Relaxed structures from a DFT study of SiH2Cl2 adsorbed on 4H-SiC(0001), with one OH on each top Si atom

They can include metastable forms and reference structures, such as a clean host or a free molecule. Learned potentials proposed many of the starting structures, and made any amorphous part.

A slab (C48Cl2H26O12Si49), relaxed in r2SCAN+rVV10 with the first 36 atoms held:
137
Lattice="10.6518 0 0 -5.3259 9.2248 0 0 0 32" pbc="T T F"
H 0 0 5
H 5.326 0 5
H 2.663 1.538 5
H 7.989 1.538 5
H 0 3.075 5
H 5.326 3.075 5
H -2.663 4.613 5
H 2.663 4.613 5
H 0 6.15 5
H 5.326 6.15 5
H -2.663 7.688 5
H 2.663 7.688 5
C 0 0 6.098
C 5.326 0 6.098
C 2.663 1.537 6.098
C 7.989 1.537 6.098
C 0 3.075 6.098
C 5.326 3.075 6.098
C -2.663 4.612 6.098
C 2.663 4.612 6.098
C 0 6.15 6.098
C 5.326 6.15 6.098
C -2.663 7.687 6.098
C 2.663 7.687 6.098
Si 3.551 0 6.729
Si 8.877 0 6.729
Si 0.888 1.537 6.729
Si 6.213 1.537 6.729
Si -1.775 3.075 6.729
Si 3.551 3.075 6.729
Si 0.888 4.612 6.729
Si 6.213 4.612 6.729
Si -1.775 6.15 6.729
Si 3.551 6.15 6.729
Si -4.438 7.687 6.729
Si 0.888 7.687 6.729
C 3.551 0.001 8.617
C 8.877 0.001 8.617
C 0.888 1.536 8.617
C 6.214 1.536 8.617
C -1.775 3.076 8.617
C 3.551 3.076 8.617
C 0.888 4.611 8.617
C 6.214 4.611 8.617
C -1.775 6.151 8.617
C 3.551 6.151 8.617
C -4.438 7.686 8.617
C 0.888 7.686 8.617
Si 2.663 1.539 9.246
Si 7.989 1.539 9.246
Si 0 3.073 9.246
Si 5.326 3.073 9.246
Si -2.663 4.614 9.246
Si 2.663 4.614 9.246
Si 0 6.148 9.246
Si 5.326 6.148 9.246
Si -2.663 7.689 9.246
Si 2.663 7.689 9.246
Si -5.326 9.223 9.246
Si 0 9.223 9.246
C 2.663 1.542 11.129
C 7.989 1.542 11.129
C 0 3.07 11.13
C 5.326 3.07 11.129
C -2.663 4.617 11.13
C 2.663 4.617 11.129
C 0 6.145 11.129
C 5.326 6.145 11.13
C -2.663 7.691 11.13
C 2.663 7.691 11.129
C 0 9.22 11.128
C 5.326 9.22 11.129
Si 1.775 0.007 11.763
Si 7.101 0.006 11.763
Si 4.438 1.531 11.763
Si 9.764 1.53 11.765
Si 1.775 3.081 11.764
Si 7.102 3.081 11.764
Si -0.887 4.606 11.764
Si 4.439 4.606 11.764
Si -3.55 6.156 11.765
Si 1.775 6.156 11.763
Si -0.887 7.68 11.763
Si 4.438 7.681 11.764
C 1.781 0.017 13.654
C 7.106 0.017 13.654
C 4.443 1.52 13.655
C 9.77 1.519 13.658
C 1.781 3.092 13.656
C 7.107 3.091 13.655
C -0.882 4.595 13.656
C 4.444 4.595 13.655
C -3.545 6.166 13.659
C 1.781 6.166 13.654
C -0.881 7.669 13.654
C 4.443 7.67 13.656
Si 2.675 1.557 14.265
Si 8.001 1.556 14.266
Si 0.012 3.055 14.266
Si 5.338 3.054 14.262
Si -2.65 4.63 14.266
Si 2.676 4.632 14.265
Si 0.012 6.13 14.264
Si 5.337 6.13 14.266
Si -2.649 7.708 14.261
Si 2.673 7.707 14.263
Si -5.313 9.203 14.267
Si 0.012 9.205 14.264
O 2.773 1.636 15.914
O 8.102 1.629 15.915
O 0.117 2.978 15.915
O 5.449 2.978 15.91
O -2.533 4.695 15.914
O 2.784 4.709 15.913
O 0.11 6.053 15.914
O 5.429 6.055 15.915
O -2.55 7.8 15.91
O 2.768 7.781 15.909
O -5.196 9.123 15.916
O 0.114 9.128 15.912
H 1.976 2.013 16.318
H 7.303 1.993 16.326
H -0.683 2.614 16.326
H 4.646 2.637 16.332
H 1.993 5.086 16.33
H -0.683 5.67 16.319
H 4.627 5.686 16.319
H -3.344 8.202 16.299
H 1.972 8.155 16.319
H 4.673 8.743 16.346
H -0.686 8.759 16.319
H 7.304 4.981 16.355
H -3.508 7.207 18.362
Cl 6.115 4.576 18.883
Cl 4.314 7.399 18.883
Si 6.151 6.586 19.251
H 6.462 6.785 20.677

A slab (C48Cl2H26O12Si49), relaxed in r2SCAN+rVV10 with the first 36 atoms held:
137
Lattice="10.6518 0 0 -5.3259 9.2248 0 0 0 32" pbc="T T F"
H 0 0 5
H 5.326 0 5
H 2.663 1.538 5
H 7.989 1.538 5
H 0 3.075 5
H 5.326 3.075 5
H -2.663 4.613 5
H 2.663 4.613 5
H 0 6.15 5
H 5.326 6.15 5
H -2.663 7.688 5
H 2.663 7.688 5
C 0 0 6.098
C 5.326 0 6.098
C 2.663 1.537 6.098
C 7.989 1.537 6.098
C 0 3.075 6.098
C 5.326 3.075 6.098
C -2.663 4.612 6.098
C 2.663 4.612 6.098
C 0 6.15 6.098
C 5.326 6.15 6.098
C -2.663 7.687 6.098
C 2.663 7.687 6.098
Si 3.551 0 6.729
Si 8.877 0 6.729
Si 0.888 1.537 6.729
Si 6.213 1.537 6.729
Si -1.775 3.075 6.729
Si 3.551 3.075 6.729
Si 0.888 4.612 6.729
Si 6.213 4.612 6.729
Si -1.775 6.15 6.729
Si 3.551 6.15 6.729
Si -4.438 7.687 6.729
Si 0.888 7.687 6.729
C 3.551 0.001 8.617
C 8.877 0.002 8.617
C 0.888 1.536 8.617
C 6.214 1.537 8.617
C -1.775 3.076 8.617
C 3.551 3.076 8.617
C 0.888 4.611 8.617
C 6.214 4.611 8.617
C -1.775 6.151 8.617
C 3.551 6.151 8.617
C -4.438 7.686 8.617
C 0.888 7.686 8.617
Si 2.664 1.539 9.246
Si 7.989 1.539 9.246
Si 0 3.073 9.246
Si 5.326 3.074 9.247
Si -2.663 4.614 9.246
Si 2.664 4.614 9.246
Si 0 6.148 9.246
Si 5.326 6.148 9.247
Si -2.663 7.689 9.246
Si 2.663 7.689 9.246
Si -5.326 9.223 9.246
Si 0 9.223 9.246
C 2.664 1.542 11.129
C 7.989 1.543 11.13
C 0.001 3.07 11.129
C 5.326 3.071 11.131
C -2.662 4.617 11.129
C 2.664 4.617 11.13
C 0 6.146 11.129
C 5.326 6.145 11.13
C -2.662 7.692 11.128
C 2.664 7.693 11.129
C 0.001 9.221 11.129
C 5.326 9.22 11.129
Si 1.776 0.006 11.763
Si 7.102 0.007 11.765
Si 4.439 1.531 11.765
Si 9.765 1.531 11.764
Si 1.776 3.081 11.763
Si 7.102 3.082 11.766
Si -0.887 4.606 11.764
Si 4.439 4.607 11.767
Si -3.549 6.156 11.763
Si 1.776 6.157 11.762
Si -0.887 7.681 11.763
Si 4.439 7.681 11.764
C 1.781 0.016 13.655
C 7.107 0.018 13.657
C 4.445 1.521 13.657
C 9.77 1.521 13.655
C 1.781 3.091 13.653
C 7.107 3.093 13.658
C -0.881 4.595 13.656
C 4.443 4.597 13.663
C -3.543 6.167 13.653
C 1.781 6.168 13.652
C -0.882 7.671 13.655
C 4.444 7.671 13.656
Si 2.675 1.556 14.261
Si 8.002 1.558 14.266
Si 0.014 3.055 14.265
Si 5.338 3.056 14.269
Si -2.649 4.633 14.266
Si 2.672 4.632 14.263
Si 0.013 6.132 14.261
Si 5.341 6.133 14.267
Si -2.65 7.707 14.264
Si 2.676 7.707 14.264
Si -5.313 9.206 14.266
Si 0.013 9.206 14.266
O 2.774 1.634 15.91
O 8.109 1.633 15.914
O 0.114 2.977 15.915
O 5.438 2.98 15.917
O -2.541 4.709 15.913
O 2.726 4.721 15.915
O 0.123 6.056 15.911
O 5.484 6.074 15.909
O -2.539 7.783 15.912
O 2.784 7.778 15.912
O -5.209 9.136 15.914
O 0.114 9.13 15.914
H 1.963 1.98 16.314
H 7.315 2.001 16.331
H -0.686 2.606 16.321
H 4.649 2.593 16.327
H 1.926 5.149 16.266
H 7.316 5.08 16.329
H -0.672 5.685 16.327
H -3.343 8.126 16.331
H 1.99 8.143 16.334
H -0.684 8.762 16.325
H 4.644 8.775 16.33
H 4.697 5.78 16.391
H 3.242 2.967 18.314
H 1.464 4.672 18.421
Cl 4.134 5.644 18.918
Si 2.721 4.163 18.994
Cl 2.369 3.678 20.946

A slab (C48Cl2H26O12Si49), relaxed in r2SCAN+rVV10 with the first 36 atoms held:
137
Lattice="10.6518 0 0 -5.3259 9.2248 0 0 0 32" pbc="T T F"
H 0 0 5
H 5.326 0 5
H 2.663 1.538 5
H 7.989 1.538 5
H 0 3.075 5
H 5.326 3.075 5
H -2.663 4.613 5
H 2.663 4.613 5
H 0 6.15 5
H 5.326 6.15 5
H -2.663 7.688 5
H 2.663 7.688 5
C 0 0 6.098
C 5.326 0 6.098
C 2.663 1.537 6.098
C 7.989 1.537 6.098
C 0 3.075 6.098
C 5.326 3.075 6.098
C -2.663 4.612 6.098
C 2.663 4.612 6.098
C 0 6.15 6.098
C 5.326 6.15 6.098
C -2.663 7.687 6.098
C 2.663 7.687 6.098
Si 3.551 0 6.729
Si 8.877 0 6.729
Si 0.888 1.537 6.729
Si 6.213 1.537 6.729
Si -1.775 3.075 6.729
Si 3.551 3.075 6.729
Si 0.888 4.612 6.729
Si 6.213 4.612 6.729
Si -1.775 6.15 6.729
Si 3.551 6.15 6.729
Si -4.438 7.687 6.729
Si 0.888 7.687 6.729
C 3.551 0.001 8.617
C 8.877 0.001 8.617
C 0.888 1.536 8.617
C 6.214 1.536 8.617
C -1.775 3.076 8.617
C 3.551 3.076 8.617
C 0.888 4.611 8.617
C 6.214 4.611 8.617
C -1.775 6.151 8.617
C 3.551 6.151 8.617
C -4.438 7.686 8.617
C 0.888 7.686 8.617
Si 2.663 1.539 9.246
Si 7.989 1.539 9.246
Si 0 3.073 9.246
Si 5.326 3.073 9.246
Si -2.663 4.614 9.246
Si 2.663 4.614 9.245
Si 0 6.148 9.246
Si 5.326 6.148 9.246
Si -2.663 7.689 9.246
Si 2.663 7.689 9.246
Si -5.326 9.223 9.247
Si 0 9.223 9.246
C 2.663 1.541 11.129
C 7.989 1.542 11.129
C 0 3.07 11.13
C 5.326 3.07 11.129
C -2.663 4.617 11.13
C 2.663 4.617 11.128
C 0 6.145 11.129
C 5.326 6.146 11.13
C -2.663 7.692 11.13
C 2.663 7.691 11.129
C 0 9.22 11.129
C 5.326 9.22 11.13
Si 1.776 0.006 11.765
Si 7.102 0.006 11.763
Si 4.439 1.531 11.764
Si 9.764 1.531 11.766
Si 1.776 3.081 11.763
Si 7.102 3.081 11.765
Si -0.887 4.606 11.764
Si 4.439 4.606 11.763
Si -3.55 6.156 11.765
Si 1.775 6.156 11.763
Si -0.888 7.681 11.764
Si 4.438 7.681 11.765
C 1.781 0.017 13.657
C 7.107 0.017 13.654
C 4.444 1.52 13.656
C 9.77 1.522 13.659
C 1.783 3.091 13.652
C 7.107 3.092 13.657
C -0.882 4.596 13.656
C 4.444 4.596 13.654
C -3.545 6.166 13.658
C 1.78 6.166 13.655
C -0.882 7.67 13.655
C 4.444 7.67 13.657
Si 2.676 1.557 14.265
Si 8 1.557 14.268
Si 0.015 3.057 14.263
Si 5.337 3.056 14.263
Si -2.65 4.631 14.266
Si 2.676 4.631 14.263
Si 0.012 6.13 14.265
Si 5.338 6.13 14.266
Si -2.65 7.707 14.266
Si 2.674 7.706 14.262
Si -5.314 9.206 14.266
Si 0.013 9.204 14.263
O 2.778 1.634 15.914
O 8.09 1.628 15.917
O 0.146 2.992 15.908
O 5.439 2.984 15.911
O -2.538 4.703 15.914
O 2.78 4.71 15.912
O 0.113 6.057 15.914
O 5.434 6.053 15.915
O -2.546 7.785 15.914
O 2.764 7.783 15.913
O -5.214 9.127 15.916
O 0.121 9.127 15.911
H 1.981 2.009 16.322
H 7.289 1.996 16.325
H 4.647 2.609 16.325
H 1.978 5.067 16.323
H 7.313 5.05 16.337
H -0.685 5.688 16.324
H 4.639 5.67 16.318
H -3.343 8.155 16.325
H 1.959 8.155 16.307
H 4.641 8.746 16.318
H -0.677 8.766 16.328
H -0.641 2.66 16.366
H 3.411 8.989 18.289
Cl 6.542 1.52 18.918
Cl -0.869 2.355 18.995
Si 8.438 0.838 19.248
H 8.523 0.385 20.647

A slab (C48Cl2H26O12Si49), relaxed in r2SCAN+rVV10 with the first 36 atoms held:
137
Lattice="10.6518 0 0 -5.3259 9.2248 0 0 0 32" pbc="T T F"
H 0 0 5
H 5.326 0 5
H 2.663 1.538 5
H 7.989 1.538 5
H 0 3.075 5
H 5.326 3.075 5
H -2.663 4.613 5
H 2.663 4.613 5
H 0 6.15 5
H 5.326 6.15 5
H -2.663 7.688 5
H 2.663 7.688 5
C 0 0 6.098
C 5.326 0 6.098
C 2.663 1.537 6.098
C 7.989 1.537 6.098
C 0 3.075 6.098
C 5.326 3.075 6.098
C -2.663 4.612 6.098
C 2.663 4.612 6.098
C 0 6.15 6.098
C 5.326 6.15 6.098
C -2.663 7.687 6.098
C 2.663 7.687 6.098
Si 3.551 0 6.729
Si 8.877 0 6.729
Si 0.888 1.537 6.729
Si 6.213 1.537 6.729
Si -1.775 3.075 6.729
Si 3.551 3.075 6.729
Si 0.888 4.612 6.729
Si 6.213 4.612 6.729
Si -1.775 6.15 6.729
Si 3.551 6.15 6.729
Si -4.438 7.687 6.729
Si 0.888 7.687 6.729
C 3.551 0.001 8.617
C 8.877 0.001 8.617
C 0.888 1.536 8.617
C 6.214 1.536 8.617
C -1.775 3.076 8.617
C 3.551 3.076 8.617
C 0.888 4.611 8.617
C 6.214 4.611 8.617
C -1.775 6.151 8.617
C 3.551 6.151 8.617
C -4.438 7.686 8.617
C 0.888 7.686 8.617
Si 2.663 1.539 9.246
Si 7.989 1.539 9.246
Si 0 3.073 9.246
Si 5.326 3.074 9.246
Si -2.663 4.614 9.246
Si 2.663 4.614 9.246
Si 0 6.148 9.246
Si 5.326 6.148 9.246
Si -2.663 7.689 9.246
Si 2.663 7.689 9.246
Si -5.326 9.223 9.246
Si 0 9.223 9.246
C 2.663 1.542 11.129
C 7.989 1.542 11.129
C 0 3.07 11.129
C 5.326 3.071 11.13
C -2.663 4.617 11.129
C 2.663 4.617 11.129
C 0 6.146 11.129
C 5.326 6.145 11.13
C -2.663 7.692 11.129
C 2.664 7.692 11.129
C 0.001 9.221 11.129
C 5.326 9.22 11.129
Si 1.776 0.007 11.764
Si 7.102 0.007 11.764
Si 4.439 1.531 11.764
Si 9.765 1.531 11.764
Si 1.776 3.082 11.764
Si 7.102 3.082 11.763
Si -0.887 4.606 11.763
Si 4.438 4.606 11.766
Si -3.55 6.156 11.764
Si 1.776 6.157 11.763
Si -0.888 7.682 11.763
Si 4.439 7.681 11.765
C 1.781 0.017 13.656
C 7.107 0.017 13.657
C 4.444 1.52 13.656
C 9.77 1.521 13.656
C 1.781 3.092 13.655
C 7.108 3.092 13.654
C -0.882 4.595 13.655
C 4.443 4.595 13.659
C -3.545 6.167 13.655
C 1.781 6.168 13.654
C -0.883 7.672 13.653
C 4.444 7.67 13.657
Si 2.676 1.558 14.264
Si 8.002 1.558 14.265
Si 0.013 3.056 14.265
Si 5.34 3.055 14.263
Si -2.65 4.632 14.265
Si 2.673 4.633 14.266
Si 0.011 6.132 14.26
Si 5.339 6.13 14.268
Si -2.65 7.707 14.264
Si 2.675 7.707 14.265
Si -5.313 9.205 14.265
Si 0.012 9.205 14.266
O 2.77 1.64 15.913
O 8.106 1.636 15.914
O 0.112 2.978 15.915
O 5.458 2.978 15.91
O -2.547 4.708 15.913
O 2.756 4.715 15.916
O 0.116 6.063 15.907
O 5.456 6.06 15.915
O -2.546 7.785 15.913
O 2.783 7.778 15.913
O -5.211 9.13 15.915
O 0.112 9.127 15.914
H 1.963 2.005 16.309
H 7.308 2.008 16.323
H -0.689 2.607 16.319
H 4.661 2.634 16.341
H 1.978 5.147 16.307
H 7.306 5.079 16.322
H -0.67 5.685 16.329
H -3.348 8.147 16.323
H 1.983 8.134 16.332
H -0.686 8.753 16.32
H 4.645 8.756 16.324
H 4.672 5.695 16.352
H 2.151 3.032 18.389
Cl 4.651 4.366 18.913
Cl 1.631 5.809 18.927
Si 2.662 4.082 19.283
H 2.507 3.739 20.707
